Relaxed structures from a DFT study of the aqueous cleavage of the Si-N bond of Si(NHSiH3)2F-NHSiH3 (a cluster model of silicon nitride) by water (helped by H3PO4); 3 further explicit waters

They can include metastable forms and fragments. Learned potentials proposed many of the starting structures.

The reactants' complex (1 F, 23 H, 3 N, 8 O, 1 P and 4 Si atoms, singlet), relaxed in B3LYP-D4 in a continuum of water:
40
pbc="F F F"
F 1.326 2.641 1.944
Si 0.575 1.351 1.299
N -0.725 2.065 0.425
Si -1.464 3.624 0.71
N -0.055 0.332 2.53
Si -1.404 0.666 3.597
N 1.752 0.55 0.381
Si 3.325 1.068 -0.128
O -0.97 -4.533 -2.09
O -0.274 0.121 -3.323
P -0.372 -1.068 -2.317
O -1.486 -0.653 -1.286
O -0.934 -2.206 -3.241
O 0.905 -1.441 -1.633
O 0.283 2.412 -2.3
O 0.55 -3.59 -0.018
O -1.327 -1.842 0.987
H -1.365 1.376 0.017
H -1.878 3.804 2.125
H -0.502 4.7 0.372
H -2.655 3.714 -0.164
H 0.658 -0.268 2.957
H -1.615 -0.535 4.438
H -1.163 1.838 4.476
H -2.604 0.935 2.772
H 1.403 -0.242 -0.18
H 4.046 1.692 1.007
H 4.07 -0.12 -0.609
H 3.28 2.062 -1.238
H -0.524 -5.218 -2.611
H -0.388 -4.375 -1.307
H -0.855 -1.184 1.542
H -1.447 -1.135 -0.38
H -0.949 -3.135 -2.82
H 0.033 2.334 -1.349
H 1.236 2.596 -2.3
H 0.869 -2.834 -0.572
H 1.331 -3.982 0.398
H -0.025 1.029 -2.92
H -0.663 -2.549 0.809

The products' complex (1 F, 23 H, 3 N, 8 O, 1 P and 4 Si atoms, singlet), relaxed in B3LYP-D4 in a continuum of water:
40
pbc="F F F"
F -2.742 1.777 0.652
Si -1.56 0.661 0.682
N -1.597 0.088 2.288
Si -2.423 0.71 3.684
N -1.839 -0.618 -0.393
Si -2.664 -2.115 -0.095
N 0.629 2.166 -2.419
Si 1.853 3.518 -2.336
O -0.26 1.541 0.229
O 1.811 -0.333 -2.356
P 2.166 -0.777 -0.96
O 1.328 -2.087 -0.666
O 3.713 -1.213 -0.893
O 2.011 0.245 0.138
O 0.945 -2.745 1.834
O -0.757 -0.833 -3.222
O 1.811 -0.349 2.78
H -1.047 -0.755 2.461
H -2.224 2.177 3.801
H -1.864 0.032 4.877
H -3.887 0.46 3.633
H -1.453 -0.539 -1.344
H -2.798 -2.822 -1.391
H -1.923 -2.992 0.851
H -4.011 -1.887 0.487
H 0.067 2.096 -1.543
H 2.601 3.462 -3.606
H 1.083 4.765 -2.181
H 2.69 3.211 -1.163
H 0.625 1.065 0.237
H 1.205 -2.344 0.307
H -0.029 2.255 -3.204
H 1.099 1.222 -2.5
H 3.968 -1.867 -1.565
H -0.009 -2.858 1.967
H 1.183 -1.908 2.312
H 0.187 -0.763 -2.949
H -0.902 -1.777 -3.381
H 1.088 0.205 3.112
H 1.926 -0.073 1.836

An intermediate (1 F, 23 H, 3 N, 8 O, 1 P and 4 Si atoms, singlet), relaxed in B3LYP-D4 in a continuum of water:
40
pbc="F F F"
F 2.146 1.352 0.544
Si 0.694 0.723 -0.089
N 1.019 -0.885 1.001
Si 2.468 -0.955 2.066
N -0.268 1.485 1.42
Si -1.487 2.756 1.013
N 1.736 -0.118 -1.511
Si 2.265 0.941 -2.876
O 0.89 -3.3 -0.663
O -2.742 -1.395 -1.276
P -1.459 -0.79 -1.772
O -0.454 -1.707 -2.425
O -1.782 0.327 -2.896
O -0.789 -0.008 -0.592
O -3.682 -0.732 1.137
O -1.426 -0.884 2.599
O 0.412 2.123 -1.047
H 1.012 -1.73 0.391
H 2.417 -2.262 2.761
H 3.674 -0.884 1.219
H 2.39 0.141 3.05
H -0.746 0.732 1.956
H -0.774 4.014 0.725
H -2.343 2.303 -0.093
H -2.302 2.924 2.24
H 2.563 -0.586 -1.122
H 3.228 0.126 -3.655
H 2.948 2.131 -2.34
H 1.093 1.259 -3.708
H 0.332 -2.843 -1.34
H 0.297 -3.932 -0.231
H 1.156 -0.878 -1.92
H -1.615 -0.901 3.548
H 0.175 -1.032 1.585
H -3.356 -0.981 0.228
H -4.38 -1.371 1.341
H -2.441 0.981 -2.611
H -2.306 -0.878 2.136
H 0.414 1.881 2.079
H 1.021 2.852 -0.871

An intermediate (1 F, 23 H, 3 N, 8 O, 1 P and 4 Si atoms, singlet), relaxed in B3LYP-D4 in a continuum of water:
40
pbc="F F F"
F -0.383 2.787 -0.241
Si 0.076 1.166 0.149
N 0.597 0.909 -1.479
Si 0.544 2.067 -2.756
N -1.56 0.786 0.642
Si -2.729 1.985 1.105
N 1.215 1.716 1.376
Si 1.362 0.99 2.954
O 3.646 0.851 0.235
O 1.071 -2.22 -1.239
P 1.39 -1.806 0.234
O 2.913 -1.56 0.297
O 0.56 -0.61 0.648
O 1.129 -3.004 1.188
O -2.689 -0.438 -1.683
O -1.41 -2.77 -1.601
O -1.237 -3.92 0.9
H -2.285 0.047 -0.917
H 1.103 1.398 -3.963
H -0.828 2.527 -3.1
H 1.365 3.277 -2.49
H -1.655 -0.097 1.142
H -2.207 2.988 2.07
H -3.852 1.264 1.76
H -3.268 2.712 -0.069
H 2.824 1.29 0.596
H 0.076 0.455 3.47
H 1.833 2.051 3.881
H 2.354 -0.111 2.97
H 3.733 1.176 -0.675
H 3.247 -0.569 0.233
H 0.089 -2.443 -1.438
H 0.172 -3.395 1.135
H 0.889 -0.022 -1.763
H -2.443 0.08 -2.465
H -1.871 -3.52 1.516
H 1.25 2.736 1.423
H -1.637 -3.312 -2.373
H -1.924 -1.914 -1.687
H -1.46 -3.549 0.012

An intermediate (1 F, 23 H, 3 N, 8 O, 1 P and 4 Si atoms, singlet), relaxed in B3LYP-D4 in a continuum of water:
40
pbc="F F F"
F 0.625 2.029 1.822
Si 0.498 0.94 0.478
N -0.674 1.987 -0.258
Si -1.319 3.44 0.445
N -0.201 -0.343 1.633
Si -0.315 0.008 3.402
N 2.207 0.926 0.292
Si 3.173 -0.003 -0.799
O -1.128 -3.548 -0.214
O 0.189 -0.08 -3.354
P -0.461 -0.703 -2.063
O -1.904 -0.346 -1.897
O -0.216 -2.237 -2.311
O 0.392 -0.292 -0.844
O -2.639 -1.39 0.494
O 0.666 2.471 -2.891
O 1.123 -2.841 1.265
H -1.305 1.543 -0.929
H -2.003 3.238 1.747
H -0.27 4.473 0.622
H -2.327 3.959 -0.516
H 0.352 -1.225 1.501
H -0.847 -1.236 4.003
H 1.036 0.281 3.921
H -1.264 1.114 3.616
H 2.723 1.517 0.942
H 3.039 -1.472 -0.614
H 2.927 0.296 -2.23
H 4.588 0.351 -0.502
H -1.567 -4.407 -0.309
H -1.811 -2.914 0.121
H 1.832 -2.686 0.621
H -2.566 -0.951 -0.391
H -0.569 -2.819 -1.566
H -3.562 -1.302 0.776
H -1.145 -0.624 1.285
H 1.618 2.642 -2.81
H 0.32 2.524 -1.972
H 0.401 0.904 -3.254
H 0.385 -3.223 0.739

An intermediate (1 F, 23 H, 3 N, 8 O, 1 P and 4 Si atoms, singlet), relaxed in B3LYP-D4 in a continuum of water:
40
pbc="F F F"
F -0.237 2.477 -0.587
Si -0.003 0.882 -0.905
N 1.247 0.364 -1.951
Si 2.666 -0.627 -1.79
N 1.056 0.843 0.707
Si 2.459 1.952 0.93
N -1.278 1.103 -2.359
Si -3.012 1.299 -1.874
O 1.298 -1.953 3.13
O -1.992 -1.984 1.27
P -0.937 -1.778 0.1
O -1.417 -2.569 -1.079
O 0.474 -2.02 0.573
O -1.075 -0.209 -0.229
O -0.873 1.562 2.676
O -1.166 -1.003 3.596
O -1.278 -1.502 -3.553
H -1.226 0.233 -2.938
H 2.4 -2.048 -2.125
H 3.704 -0.121 -2.721
H 3.182 -0.557 -0.405
H 1.294 -0.145 0.882
H 3.435 1.274 1.808
H 1.924 3.171 1.569
H 3.052 2.261 -0.385
H -0.989 1.872 -2.975
H -3.072 2.007 -0.583
H -3.602 -0.049 -1.797
H -3.664 2.098 -2.935
H -0.234 -1.356 3.599
H 1.986 -1.272 3.183
H -1.721 -1.615 2.162
H -1.033 0.695 3.119
H 1.024 0.491 -2.94
H 1.051 -1.997 2.168
H -0.502 2.133 3.365
H -0.414 -1.74 -3.919
H -1.586 -1.305 4.415
H 0.368 1.075 1.463
H -1.309 -1.944 -2.663

An intermediate (1 F, 23 H, 3 N, 8 O, 1 P and 4 Si atoms, singlet), relaxed in B3LYP-D4 in a continuum of water:
40
pbc="F F F"
F 1.861 -0.023 2.022
Si 0.828 0.179 0.693
N 0.087 1.638 1.361
Si -0.943 2.761 0.565
N 2.262 1.117 -0.267
Si 3.939 1.114 0.386
N -0.432 -1.052 1.522
Si -1.461 -0.379 2.843
O 0.569 -3.31 -1.211
O 1.212 0.261 -2.856
P -0.138 -0.041 -2.28
O -0.71 -1.427 -2.536
O -1.177 1.04 -2.831
O -0.146 0.204 -0.721
O -3.578 0.516 -1.743
O 1.731 -1.408 0.038
O -2.511 -1.745 -0.515
H 0.511 1.985 2.22
H -1.166 3.901 1.495
H -2.269 2.195 0.216
H -0.36 3.313 -0.689
H 1.947 2.093 -0.34
H 4.802 1.759 -0.63
H 3.94 1.904 1.631
H 4.362 -0.282 0.601
H -1.074 -1.407 0.787
H -2.486 0.502 2.26
H -0.615 0.278 3.854
H -2.123 -1.558 3.454
H 0.068 -2.699 -1.826
H 1.201 -3.788 -1.77
H -2.988 -2.588 -0.53
H -1.889 -1.771 -1.286
H -2.101 0.895 -2.473
H -3.336 -0.289 -1.226
H -3.735 1.201 -1.073
H 2.351 -1.792 0.678
H 1.271 -2.195 -0.44
H 2.231 0.777 -1.248
H 0.064 -1.882 1.865

An intermediate (1 F, 23 H, 3 N, 8 O, 1 P and 4 Si atoms, singlet), relaxed in B3LYP-D4 in a continuum of water:
40
pbc="F F F"
F -0.07 -0.903 1.427
Si -1.033 -0.152 0.183
N -1.207 -1.955 -0.655
Si -0.249 -3.314 0.036
N -2.486 -0.343 1.184
Si -4.121 -0.13 0.725
N -0.529 1.571 1.015
Si -1.168 3.063 0.236
O 2.59 -0.47 1.555
O 1.904 1.736 -1.86
P 1.069 0.416 -2.094
O 0.035 0.634 -3.143
O 2.079 -0.703 -2.562
O 0.529 -0.024 -0.722
O 3.782 -1.419 -0.726
O 3.037 1.99 0.464
O -1.94 0.594 -1.065
H -2.206 -2.188 -0.62
H -0.492 -4.493 -0.829
H -0.748 -3.587 1.396
H 1.18 -2.96 -0.001
H 4.619 -0.937 -0.814
H -4.509 1.269 0.398
H -4.523 -0.959 -0.449
H -4.973 -0.56 1.871
H 0.496 1.619 1.065
H -0.618 4.202 1.013
H -0.673 3.137 -1.148
H -2.636 3.063 0.339
H 2.903 -0.727 2.435
H 1.626 -0.662 1.537
H -0.842 1.535 1.992
H 2.34 1.834 -0.947
H -1.001 -1.867 -1.657
H 2.878 1.148 0.96
H 3.397 -1.116 0.134
H 2.762 -0.978 -1.862
H 2.631 2.69 0.998
H -2.341 -0.725 2.116
H -1.492 0.67 -1.926

An intermediate (1 F, 23 H, 3 N, 8 O, 1 P and 4 Si atoms, singlet), relaxed in B3LYP-D4 in a continuum of water:
40
pbc="F F F"
F -2.792 0.206 0.536
Si -1.15 0.312 1.024
N -1.583 0.8 2.6
Si -3.177 0.824 3.3
N -0.944 1.656 -0.25
Si -2.359 2.762 -0.577
N 0.764 0.395 1.389
Si 1.48 -0.988 2.323
O -2.704 -0.901 -2.359
O 1.849 -0.73 -3.541
P 1.076 -0.447 -2.196
O -0.2 0.295 -2.518
O 0.728 -1.928 -1.68
O 1.949 0.234 -1.164
O -0.851 -1.248 0.5
O 4.236 -1.731 -3.212
O 4.298 -0.976 -0.594
H -0.844 1.048 3.255
H -2.996 1.176 4.731
H -3.844 -0.498 3.214
H -4.066 1.831 2.673
H -0.123 2.24 -0.043
H -1.764 3.937 -1.247
H -3.291 2.056 -1.47
H -2.954 3.134 0.717
H 1.001 1.286 1.843
H 1.864 -2.025 1.35
H 2.667 -0.452 3.021
H 0.477 -1.468 3.291
H -1.804 -0.507 -2.429
H -3.018 -0.625 -1.484
H 2.771 -1.142 -3.435
H -0.685 1.182 -1.168
H 1.268 0.415 0.468
H 0.216 -1.877 -0.838
H -1.642 -1.744 0.237
H 4.369 -1.552 -2.244
H 4.245 -2.697 -3.299
H 4.116 -1.721 -0.001
H 3.42 -0.529 -0.723

An intermediate (1 F, 23 H, 3 N, 8 O, 1 P and 4 Si atoms, singlet), relaxed in B3LYP-D4 in a continuum of water:
40
pbc="F F F"
F -2.824 0.462 0.399
Si -1.171 0.582 0.853
N -1.612 0.884 2.492
Si -3.218 0.858 3.139
N -0.921 1.886 -0.309
Si -2.261 2.868 -0.88
N 0.784 0.637 1.338
Si 1.441 -0.832 2.161
O -2.916 -2.626 -0.209
O 1.914 -0.557 -3.709
P 1.249 -0.222 -2.426
O 0.121 0.851 -2.608
O 0.611 -1.515 -1.793
O 2.188 0.413 -1.331
O -0.84 -0.975 0.306
O 4.293 -1.927 -3.355
O 4.237 -1.027 -0.794
H -0.89 1.094 3.177
H -3.09 1.096 4.601
H -3.898 -0.449 2.945
H -4.103 1.912 2.582
H -0.094 2.462 -0.135
H -3.152 3.338 0.207
H -1.655 4.056 -1.533
H -3.06 2.132 -1.886
H 0.978 1.481 1.889
H 1.857 -1.788 1.121
H 2.614 -0.394 2.952
H 0.408 -1.385 3.055
H -3.633 -2.52 0.437
H -2.65 -3.555 -0.13
H 3.466 -1.443 -3.592
H -0.292 1.214 -1.747
H 1.324 0.763 0.466
H 0.072 -1.345 -0.952
H -1.633 -1.546 0.131
H 4.372 -1.438 -1.689
H 4.988 -1.526 -3.898
H 3.992 -1.759 -0.205
H 3.005 -0.159 -1.073
